Relaxed surfaces of VMg3S4 (I4/mmm)

Miller indices refer to the conventional cell with roughly a = 5.2 Å, c = 10.3 Å. A slab's termination, or an adsorbate's site, needn't be the most stable one. Unless it was free, the lattice is the bulk crystal's, which may come from another functional.

A (001) slab (12 Mg, 16 S and 4 V atoms), relaxed in r2SCAN+rVV10 with the first 16 atoms held:
32
Lattice="7.276 0 0 0 7.274 0 0 0 22.3413" pbc="T T F"
V 0 0 9.895
Mg 3.638 0 9.895
S 1.819 1.818 9.895
S 5.457 1.818 9.895
Mg 0 3.637 9.895
V 3.638 3.637 9.895
S 1.819 5.455 9.895
S 5.457 5.455 9.895
S 0 0 12.447
S 3.638 3.637 12.447
S 3.638 0 12.509
Mg 1.819 1.818 12.478
Mg 5.457 1.818 12.478
S 0 3.637 12.509
Mg 1.819 5.455 12.478
Mg 5.457 5.455 12.478
S 3.638 0 7.22
S 0 3.637 7.22
S 0 0 7.286
S 3.638 3.637 7.286
Mg 1.819 1.818 7.407
Mg 5.457 1.818 7.407
Mg 1.819 5.455 7.407
Mg 5.457 5.455 7.407
Mg 0 0 14.959
V 3.638 0 14.958
V 0 3.637 14.958
Mg 3.638 3.637 14.959
S 1.819 1.818 15.116
S 5.457 1.818 15.116
S 1.819 5.455 15.116
S 5.457 5.455 15.116
